Relaxed structures from a DFT study of an adlayer of chd on Ru(10-15)

They can include metastable forms and reference structures, such as a clean host or a free molecule. Learned potentials proposed many of the starting structures, and made any amorphous part.

A slab (C42H56Ru100), relaxed in rev-vdW-DF2 with the first 50 atoms held:
198
Lattice="14.2115 0 0 -6.4626 11.9131 0 0 0 25" pbc="T T F"
Ru 7.378 0.919 6
Ru 6.086 3.301 6
Ru 4.793 5.684 6
Ru 3.501 8.067 6
Ru 2.208 10.449 6
Ru 0.273 0.148 6.134
Ru -1.02 2.53 6.134
Ru -2.312 4.913 6.134
Ru -3.605 7.296 6.134
Ru -4.897 9.678 6.134
Ru 4.793 1.058 6.803
Ru 3.501 3.441 6.803
Ru 2.208 5.824 6.803
Ru 0.916 8.206 6.803
Ru -0.377 10.589 6.803
Ru 11.899 0.287 6.937
Ru 10.607 2.67 6.937
Ru 9.314 5.053 6.937
Ru 8.022 7.435 6.937
Ru 6.729 9.818 6.937
Ru 2.208 1.198 7.607
Ru 0.916 3.581 7.607
Ru -0.377 5.963 7.607
Ru -1.669 8.346 7.607
Ru -2.962 10.729 7.607
Ru 9.314 0.427 7.741
Ru 8.022 2.81 7.741
Ru 6.729 5.192 7.741
Ru 5.437 7.575 7.741
Ru 4.144 9.957 7.741
Ru -0.377 1.338 8.411
Ru -1.669 3.72 8.411
Ru -2.962 6.103 8.411
Ru -4.254 8.485 8.411
Ru -5.547 10.868 8.411
Ru 6.729 0.567 8.544
Ru 5.437 2.949 8.544
Ru 4.144 5.332 8.544
Ru 2.852 7.714 8.544
Ru 1.559 10.097 8.544
Ru 11.25 1.477 9.214
Ru 9.957 3.86 9.214
Ru 8.665 6.242 9.214
Ru 7.372 8.625 9.214
Ru 6.08 11.008 9.214
Ru 4.144 0.706 9.348
Ru 2.852 3.089 9.348
Ru 1.559 5.471 9.348
Ru 0.267 7.854 9.348
Ru -1.026 10.237 9.348
Ru 8.663 1.621 10.016
Ru 7.369 3.996 10.004
Ru 6.082 6.374 10.004
Ru 4.778 8.757 10.026
Ru 3.508 11.142 10.031
Ru 1.572 0.852 10.115
Ru 0.255 3.235 10.111
Ru -1.015 5.616 10.133
Ru -2.307 8.005 10.126
Ru -3.59 10.379 10.114
Ru 6.066 1.758 10.772
Ru 4.769 4.127 10.822
Ru 3.495 6.521 10.763
Ru 2.189 8.887 10.798
Ru 0.916 11.274 10.792
Ru 10.591 5.747 10.941
Ru 9.296 8.141 10.93
Ru 13.176 0.985 10.958
Ru 11.889 3.344 10.976
Ru 8.04 10.483 10.965
Ru 3.477 1.891 11.603
Ru 2.163 4.275 11.582
Ru 0.881 6.677 11.63
Ru -1.673 11.443 11.612
Ru 10.59 1.126 11.696
Ru 9.303 3.509 11.69
Ru 8.014 5.87 11.696
Ru 6.718 8.239 11.704
Ru -0.399 9.044 11.655
Ru 5.44 10.647 11.731
Ru 0.893 2.025 12.296
Ru -0.446 4.415 12.348
Ru -1.724 6.789 12.326
Ru -2.952 9.18 12.319
Ru -4.263 11.583 12.335
Ru 7.997 1.289 12.545
Ru 6.678 3.638 12.451
Ru 5.401 6.018 12.474
Ru 2.776 10.685 12.471
Ru 4.126 8.39 12.668
Ru 10.008 6.962 13.109
Ru 7.429 11.774 13.089
Ru 5.43 1.456 13.227
Ru 12.664 2.201 13.226
Ru 11.248 4.62 13.174
Ru 2.851 6.187 13.203
Ru 8.885 9.469 13.338
Ru 0.319 11.009 13.345
Ru 4.003 3.772 13.419
Ru 1.516 8.456 13.4
C 6.638 8.729 13.774
C 5.945 10.061 13.765
H 6.154 6.619 14.149
C 5.648 7.655 14.156
C 4.544 9.887 14.246
H 4.061 10.88 14.244
H 10.064 0.858 14.3
H -3.983 11.831 14.275
H 2.024 1.893 14.396
H 8.95 3.022 14.443
H 6.403 10.883 14.443
C 8.989 0.879 14.487
H 7.553 8.632 14.466
C 8.336 2.13 14.605
H 1.261 4.297 14.552
C -4.053 10.755 14.636
H 0.109 6.041 14.67
C 2.7 2.675 14.755
C 2.277 4.018 14.842
H -1.48 6.78 14.822
H -1.917 10.432 14.815
C 1.853 11.561 14.892
C 9.75 6.086 15.014
H 10.199 7.166 14.986
C 0.128 8.165 15.037
H -0.603 8.975 14.954
H 11.062 2.424 15.083
H 6.36 2.82 15.111
H 2.475 10.709 15.144
H 4.33 1.365 15.231
C 4.029 2.433 15.24
C 3.268 4.993 15.199
C -0.459 6.791 15.249
H -6.085 11.286 15.247
C 12.007 1.914 15.29
H 2.85 6.033 15.268
H 7.627 6.629 15.254
C -5.32 10.484 15.262
C -1.032 2.705 15.397
H -1.129 3.792 15.401
C 10.718 5.077 15.377
C 0.537 11.661 15.445
H -2.47 5.457 15.462
C -2.812 10.452 15.457
C 7.206 2.304 15.598
C 5.085 7.855 15.56
H 0.646 1.367 15.72
C 8.457 6.095 15.709
H -2.7 8.312 15.701
C 1.361 8.404 15.702
C 4.55 9.284 15.653
H 4.287 7.138 15.759
H 11.041 0.037 15.928
H 1.632 9.433 15.933
H 5.279 5.066 15.995
H 0.163 10.761 15.953
C 11.875 0.713 16.115
H 3.564 9.31 16.128
H -2.685 11.326 16.132
H 9.767 3.288 16.228
C 6.761 0.997 16.267
C 0.083 2.141 16.263
C 4.283 4.699 16.292
H 5.877 7.676 16.316
C -2.916 9.2 16.325
H 5.219 9.902 16.282
H 7.546 3.016 16.374
H 0.803 2.929 16.527
C 4.34 3.193 16.537
C 10.351 4.163 16.547
C 8.848 9.635 16.454
H 5.722 1.047 16.615
C -0.423 6.374 16.729
C 1.805 7.468 16.738
H -0.741 5.323 16.839
C 8.331 5.557 16.937
H 7.872 9.486 16.928
H 5.307 2.929 16.975
H 11.266 3.766 17.008
C -4.263 9.046 16.964
H -2.122 9.215 17.092
C 12.646 0.523 17.205
H 7.369 0.857 17.186
H 4.005 5.232 17.223
H 2.796 7.603 17.182
H 3.573 2.903 17.28
C 0.969 6.551 17.266
H -1.141 6.969 17.33
C -0.462 1.482 17.538
H 7.384 5.641 17.479
C 9.506 4.899 17.596
H -4.351 8.398 17.84
H 5.981 11.603 17.884
H 0.362 0.964 18.058
H 10.117 5.668 18.113
H 1.287 5.938 18.115
H -0.836 2.247 18.249
H 9.182 4.19 18.375
